Relaxed structures: TaNb4

Films of TaNb4 with (001) faces were cut to different thicknesses. Each has the bulk's composition, and bare surfaces. The in-plane lattice was held at the bulk's, and all atoms relaxed.

TaNb4 (I4/m), relaxed in r2SCAN+D3(BJ)-ATM:
{"group": "I4/m", "cell": {"a": 7.362, "c": 3.293}, "sites": [["Nb", "8h", 0.1032, 0.6985, 0.5], ["Ta", "2a", 0, 0, 0]]}

The (001) surface of TaNb4 (I4/m), 4.9 Å film, relaxed in r2SCAN:
15
Lattice="7.3852 0 0 0 7.3852 0 0 0 16.2724" pbc="T T F"
Nb 2.222 0.769 6.708
Nb 6.617 2.222 6.708
Ta 3.693 3.693 6.728
Nb 0.769 5.163 6.708
Nb 5.163 6.617 6.708
Ta 0 0 8.136
Nb 4.431 1.471 8.136
Nb 1.471 2.955 8.136
Nb 5.914 4.431 8.136
Nb 2.955 5.914 8.136
Ta 3.693 3.693 9.544
Nb 2.222 0.769 9.565
Nb 6.617 2.222 9.565
Nb 0.769 5.163 9.565
Nb 5.163 6.617 9.565

The (001) surface of TaNb4 (I4/m), 4.9 Å film, relaxed in PBEsol:
15
Lattice="7.3191 0 0 0 7.3191 0 0 0 16.2724" pbc="T T F"
Nb 2.203 0.758 6.711
Nb 6.561 2.203 6.711
Ta 3.66 3.66 6.729
Nb 0.758 5.116 6.711
Nb 5.116 6.561 6.711
Ta 0 0 8.136
Nb 4.391 1.458 8.136
Nb 1.458 2.929 8.136
Nb 5.862 4.391 8.136
Nb 2.929 5.862 8.136
Ta 3.66 3.66 9.543
Nb 2.203 0.758 9.562
Nb 6.561 2.203 9.562
Nb 0.758 5.116 9.562
Nb 5.116 6.561 9.562

The (001) surface of TaNb4 (I4/m), 4.9 Å film, relaxed in r2SCAN+D3(BJ)-ATM:
15
Lattice="7.3618 0 0 0 7.3618 0 0 0 16.2724" pbc="T T F"
Nb 2.215 0.767 6.704
Nb 6.595 2.215 6.704
Ta 3.681 3.681 6.725
Nb 0.767 5.147 6.704
Nb 5.147 6.595 6.704
Ta 0 0 8.136
Nb 4.417 1.466 8.136
Nb 1.466 2.945 8.136
Nb 5.895 4.417 8.136
Nb 2.945 5.895 8.136
Ta 3.681 3.681 9.547
Nb 2.215 0.767 9.569
Nb 6.595 2.215 9.569
Nb 0.767 5.147 9.569
Nb 5.147 6.595 9.569

The (001) surface of TaNb4 (I4/m), 6.5 Å film, relaxed in r2SCAN:
20
Lattice="7.3852 0 0 0 7.3852 0 0 0 17.9086" pbc="T T F"
Nb 1.963 0.91 6.55
Nb 6.475 1.963 6.55
Nb 0.91 5.422 6.55
Nb 5.422 6.475 6.55
Ta 3.693 3.693 6.705
Nb 4.418 1.413 8.082
Nb 1.413 2.967 8.082
Nb 5.972 4.418 8.082
Nb 2.967 5.972 8.082
Ta 0 0 8.27
Ta 3.693 3.693 9.639
Nb 2.279 0.725 9.827
Nb 6.66 2.279 9.827
Nb 0.725 5.106 9.827
Nb 5.106 6.66 9.827
Ta 0 0 11.204
Nb 4.602 1.73 11.358
Nb 1.73 2.783 11.358
Nb 5.655 4.602 11.358
Nb 2.783 5.655 11.358

The (001) surface of TaNb4 (I4/m), 6.5 Å film, relaxed in PBEsol:
20
Lattice="7.3191 0 0 0 7.3191 0 0 0 17.9086" pbc="T T F"
Nb 1.971 0.892 6.571
Nb 6.427 1.971 6.571
Nb 0.892 5.348 6.571
Nb 5.348 6.427 6.571
Ta 3.66 3.66 6.703
Nb 4.378 1.406 8.102
Nb 1.406 2.941 8.102
Nb 5.913 4.378 8.102
Nb 2.941 5.913 8.102
Ta 0 0 8.254
Ta 3.66 3.66 9.655
Nb 2.254 0.718 9.807
Nb 6.601 2.254 9.807
Nb 0.718 5.065 9.807
Nb 5.065 6.601 9.807
Ta 0 0 11.206
Nb 4.551 1.689 11.338
Nb 1.689 2.768 11.338
Nb 5.63 4.551 11.338
Nb 2.768 5.63 11.338

The (001) surface of TaNb4 (I4/m), 6.5 Å film, relaxed in r2SCAN+D3(BJ)-ATM:
20
Lattice="7.3618 0 0 0 7.3618 0 0 0 17.9086" pbc="T T F"
Nb 1.965 0.904 6.55
Nb 6.458 1.965 6.55
Nb 0.904 5.397 6.55
Nb 5.397 6.458 6.55
Ta 3.681 3.681 6.701
Nb 4.405 1.409 8.086
Nb 1.409 2.957 8.086
Nb 5.952 4.405 8.086
Nb 2.957 5.952 8.086
Ta 0 0 8.266
Ta 3.681 3.681 9.642
Nb 2.272 0.724 9.822
Nb 6.638 2.272 9.822
Nb 0.724 5.09 9.822
Nb 5.09 6.638 9.822
Ta 0 0 11.208
Nb 4.585 1.716 11.359
Nb 1.716 2.777 11.359
Nb 5.646 4.585 11.359
Nb 2.777 5.646 11.359

The (001) surface of TaNb4 (I4/m), 8.2 Å film, relaxed in r2SCAN:
25
Lattice="7.3852 0 0 0 7.3852 0 0 0 19.5449" pbc="T T F"
Nb 2.218 0.779 6.661
Nb 6.607 2.218 6.661
Ta 3.693 3.693 6.743
Nb 0.779 5.167 6.661
Nb 5.167 6.607 6.661
Ta 0 0 8.109
Nb 4.442 1.459 8.09
Nb 1.459 2.944 8.09
Nb 5.927 4.442 8.09
Nb 2.944 5.927 8.09
Nb 2.227 0.757 9.772
Nb 6.628 2.227 9.772
Ta 3.693 3.693 9.772
Nb 0.757 5.158 9.772
Nb 5.158 6.628 9.772
Ta 0 0 11.436
Nb 4.442 1.459 11.455
Nb 1.459 2.944 11.455
Nb 5.927 4.442 11.455
Nb 2.944 5.927 11.455
Ta 3.693 3.693 12.802
Nb 2.218 0.779 12.883
Nb 6.607 2.218 12.883
Nb 0.779 5.167 12.883
Nb 5.167 6.607 12.883

The (001) surface of TaNb4 (I4/m), 8.2 Å film, relaxed in PBEsol:
25
Lattice="7.3191 0 0 0 7.3191 0 0 0 19.5449" pbc="T T F"
Nb 2.201 0.771 6.679
Nb 6.548 2.201 6.679
Ta 3.66 3.66 6.746
Nb 0.771 5.118 6.679
Nb 5.118 6.548 6.679
Ta 0 0 8.12
Nb 4.4 1.445 8.105
Nb 1.445 2.919 8.105
Nb 5.874 4.4 8.105
Nb 2.919 5.874 8.105
Nb 2.205 0.751 9.772
Nb 6.568 2.205 9.772
Ta 3.66 3.66 9.772
Nb 0.751 5.114 9.772
Nb 5.114 6.568 9.772
Ta 0 0 11.424
Nb 4.4 1.445 11.44
Nb 1.445 2.919 11.44
Nb 5.874 4.4 11.44
Nb 2.919 5.874 11.44
Ta 3.66 3.66 12.798
Nb 2.201 0.771 12.866
Nb 6.548 2.201 12.866
Nb 0.771 5.118 12.866
Nb 5.118 6.548 12.866

The (001) surface of TaNb4 (I4/m), 8.2 Å film, relaxed in r2SCAN+D3(BJ)-ATM:
25
Lattice="7.3618 0 0 0 7.3618 0 0 0 19.5449" pbc="T T F"
Nb 2.211 0.777 6.662
Nb 6.585 2.211 6.662
Ta 3.681 3.681 6.744
Nb 0.777 5.15 6.662
Nb 5.15 6.585 6.662
Ta 0 0 8.113
Nb 4.428 1.454 8.095
Nb 1.454 2.934 8.095
Nb 5.908 4.428 8.095
Nb 2.934 5.908 8.095
Nb 2.22 0.755 9.772
Nb 6.607 2.22 9.772
Ta 3.681 3.681 9.772
Nb 0.755 5.142 9.772
Nb 5.142 6.607 9.772
Ta 0 0 11.432
Nb 4.428 1.454 11.45
Nb 1.454 2.934 11.45
Nb 5.908 4.428 11.45
Nb 2.934 5.908 11.45
Ta 3.681 3.681 12.801
Nb 2.211 0.777 12.883
Nb 6.585 2.211 12.883
Nb 0.777 5.15 12.883
Nb 5.15 6.585 12.883

The (001) surface of TaNb4 (I4/m), 9.8 Å film, relaxed in r2SCAN:
30
Lattice="7.3852 0 0 0 7.3852 0 0 0 21.1811" pbc="T T F"
Nb 2.205 0.77 6.631
Nb 6.615 2.205 6.631
Nb 0.77 5.181 6.631
Nb 5.181 6.615 6.631
Ta 3.693 3.693 6.721
Ta 0 0 8.117
Nb 4.441 1.458 8.094
Nb 1.458 2.945 8.094
Nb 5.928 4.441 8.094
Nb 2.945 5.928 8.094
Nb 2.226 0.753 9.723
Nb 6.632 2.226 9.723
Ta 3.693 3.693 9.721
Nb 0.753 5.159 9.723
Nb 5.159 6.632 9.723
Ta 0 0 11.46
Nb 4.446 1.466 11.458
Nb 1.466 2.939 11.458
Nb 5.919 4.446 11.458
Nb 2.939 5.919 11.458
Nb 2.235 0.748 13.087
Nb 6.637 2.235 13.087
Ta 3.693 3.693 13.064
Nb 0.748 5.15 13.087
Nb 5.15 6.637 13.087
Ta 0 0 14.46
Nb 4.463 1.488 14.55
Nb 1.488 2.922 14.55
Nb 5.897 4.463 14.55
Nb 2.922 5.897 14.55

The (001) surface of TaNb4 (I4/m), 9.8 Å film, relaxed in PBEsol:
30
Lattice="7.3191 0 0 0 7.3191 0 0 0 21.1811" pbc="T T F"
Nb 2.187 0.763 6.655
Nb 6.556 2.187 6.655
Ta 3.66 3.66 6.732
Nb 0.763 5.132 6.655
Nb 5.132 6.556 6.655
Ta 0 0 8.137
Nb 4.399 1.445 8.117
Nb 1.445 2.92 8.117
Nb 5.875 4.399 8.117
Nb 2.92 5.875 8.117
Nb 2.205 0.746 9.728
Nb 6.573 2.205 9.728
Ta 3.66 3.66 9.725
Nb 0.746 5.114 9.728
Nb 5.114 6.573 9.728
Ta 0 0 11.456
Nb 4.406 1.454 11.453
Nb 1.454 2.913 11.453
Nb 5.865 4.406 11.453
Nb 2.913 5.865 11.453
Ta 3.66 3.66 13.045
Nb 2.215 0.74 13.065
Nb 6.58 2.215 13.065
Nb 0.74 5.104 13.065
Nb 5.104 6.58 13.065
Ta 0 0 14.449
Nb 4.423 1.472 14.526
Nb 1.472 2.896 14.526
Nb 5.847 4.423 14.526
Nb 2.896 5.847 14.526

The (001) surface of TaNb4 (I4/m), 9.8 Å film, relaxed in r2SCAN+D3(BJ)-ATM:
30
Lattice="7.3618 0 0 0 7.3618 0 0 0 21.1811" pbc="T T F"
Nb 2.199 0.769 6.633
Nb 6.593 2.199 6.633
Nb 0.769 5.163 6.633
Nb 5.163 6.593 6.633
Ta 3.681 3.681 6.723
Ta 0 0 8.124
Nb 4.427 1.453 8.102
Nb 1.453 2.935 8.102
Nb 5.909 4.427 8.102
Nb 2.935 5.909 8.102
Nb 2.219 0.751 9.726
Nb 6.611 2.219 9.726
Ta 3.681 3.681 9.723
Nb 0.751 5.143 9.726
Nb 5.143 6.611 9.726
Ta 0 0 11.458
Nb 4.432 1.462 11.455
Nb 1.462 2.93 11.455
Nb 5.9 4.432 11.455
Nb 2.93 5.9 11.455
Nb 2.228 0.746 13.079
Nb 6.616 2.228 13.079
Ta 3.681 3.681 13.057
Nb 0.746 5.134 13.079
Nb 5.134 6.616 13.079
Ta 0 0 14.458
Nb 4.449 1.482 14.548
Nb 1.482 2.912 14.548
Nb 5.879 4.449 14.548
Nb 2.912 5.879 14.548
